Relaxed structures: MgHfBi

In MgHfBi, every Mg atom was replaced by Al or Zn. Each began in the structure of MgHfBi, and the atoms and the lattice relaxed within its symmetry.

MgHfBi (P4/nmm), relaxed in vdW-DF2 (VASP):
{"group": "P4/nmm", "origin": 2, "cell": {"a": 4.48, "c": 7.739}, "sites": [["Bi", "2c", 0.25, 0.25, 0.3034], ["Hf", "2a", 0.25, 0.75, 0], ["Mg", "2c", 0.25, 0.25, 0.7061]]}

MgHfBi (P4/nmm), relaxed in HISS (our DFT code):
{"group": "P4/nmm", "origin": 2, "cell": {"a": 4.354, "c": 7.524}, "sites": [["Bi", "2c", 0.25, 0.25, 0.2967], ["Hf", "2a", 0.25, 0.75, 0], ["Mg", "2c", 0.25, 0.25, 0.6918]]}

MgHfBi (P4/nmm), relaxed in HSE06 (our DFT code):
{"group": "P4/nmm", "origin": 2, "cell": {"a": 4.364, "c": 7.529}, "sites": [["Bi", "2c", 0.25, 0.25, 0.2976], ["Hf", "2a", 0.25, 0.75, 0], ["Mg", "2c", 0.25, 0.25, 0.6931]]}

AlHfBi (P4/nmm), relaxed in PBEsol (our DFT code):
{"group": "P4/nmm", "origin": 2, "cell": {"a": 4.39, "c": 7.036}, "sites": [["Al", "2c", 0.25, 0.25, 0.7328], ["Bi", "2c", 0.25, 0.25, 0.3209], ["Hf", "2a", 0.25, 0.75, 0]]}

AlHfBi (P4/nmm), relaxed in vdW-DF2 (VASP):
{"group": "P4/nmm", "origin": 2, "cell": {"a": 4.554, "c": 7.397}, "sites": [["Al", "2c", 0.25, 0.25, 0.7457], ["Bi", "2c", 0.25, 0.25, 0.321], ["Hf", "2a", 0.25, 0.75, 0]]}

AlHfBi (P4/nmm), relaxed in HSE06 (our DFT code):
{"group": "P4/nmm", "origin": 2, "cell": {"a": 4.43, "c": 7.016}, "sites": [["Al", "2c", 0.25, 0.25, 0.7309], ["Bi", "2c", 0.25, 0.25, 0.3209], ["Hf", "2a", 0.25, 0.75, 0]]}

ZnHfBi (P4/nmm), relaxed in PBEsol (our DFT code):
{"group": "P4/nmm", "origin": 2, "cell": {"a": 4.3, "c": 7.039}, "sites": [["Bi", "2c", 0.25, 0.25, 0.3205], ["Hf", "2a", 0.25, 0.75, 0], ["Zn", "2c", 0.25, 0.25, 0.7285]]}

ZnHfBi (P4/nmm), relaxed in vdW-DF2 (VASP):
{"group": "P4/nmm", "origin": 2, "cell": {"a": 4.516, "c": 7.427}, "sites": [["Bi", "2c", 0.25, 0.25, 0.314], ["Hf", "2a", 0.25, 0.75, 0], ["Zn", "2c", 0.25, 0.25, 0.7424]]}

ZnHfBi (P4/nmm), relaxed in r2SCAN+SOC (our DFT code):
{"group": "P4/nmm", "origin": 2, "cell": {"a": 4.363, "c": 7.028}, "sites": [["Bi", "2c", 0.25, 0.25, 0.3178], ["Hf", "2a", 0.25, 0.75, 0], ["Zn", "2c", 0.25, 0.25, 0.7284]]}

ZnHfBi (P4/nmm), relaxed in HISS (our DFT code):
{"group": "P4/nmm", "origin": 2, "cell": {"a": 4.366, "c": 7.01}, "sites": [["Bi", "2c", 0.25, 0.25, 0.3151], ["Hf", "2a", 0.25, 0.75, 0], ["Zn", "2c", 0.25, 0.25, 0.7217]]}

ZnHfBi (P4/nmm), relaxed in HSE06 (our DFT code):
{"group": "P4/nmm", "origin": 2, "cell": {"a": 4.37, "c": 7.066}, "sites": [["Bi", "2c", 0.25, 0.25, 0.3156], ["Hf", "2a", 0.25, 0.75, 0], ["Zn", "2c", 0.25, 0.25, 0.7232]]}

AlHfBi (P4/nmm), held on the lattice of MgHfBi, relaxed in r2SCAN (our DFT code):
{"group": "P4/nmm", "origin": 2, "cell": {"a": 4.355, "c": 7.558}, "sites": [["Al", "2c", 0.25, 0.25, 0.7424], ["Bi", "2c", 0.25, 0.25, 0.318], ["Hf", "2a", 0.25, 0.75, 0]]}

AlHfBi (P4/nmm), held on the lattice of MgHfBi, relaxed in PBEsol (our DFT code):
{"group": "P4/nmm", "origin": 2, "cell": {"a": 4.331, "c": 7.497}, "sites": [["Al", "2c", 0.25, 0.25, 0.7405], ["Bi", "2c", 0.25, 0.25, 0.3197], ["Hf", "2a", 0.25, 0.75, 0]]}

AlHfBi (P4/nmm), held on the lattice of MgHfBi, relaxed in vdW-DF2 (VASP):
{"group": "P4/nmm", "origin": 2, "cell": {"a": 4.48, "c": 7.74}, "sites": [["Al", "2c", 0.25, 0.25, 0.7526], ["Bi", "2c", 0.25, 0.25, 0.3183], ["Hf", "2a", 0.25, 0.75, 0]]}

AlHfBi (P4/nmm), held on the lattice of MgHfBi, relaxed in HSE06 (our DFT code):
{"group": "P4/nmm", "origin": 2, "cell": {"a": 4.364, "c": 7.529}, "sites": [["Al", "2c", 0.25, 0.25, 0.7411], ["Bi", "2c", 0.25, 0.25, 0.3194], ["Hf", "2a", 0.25, 0.75, 0]]}
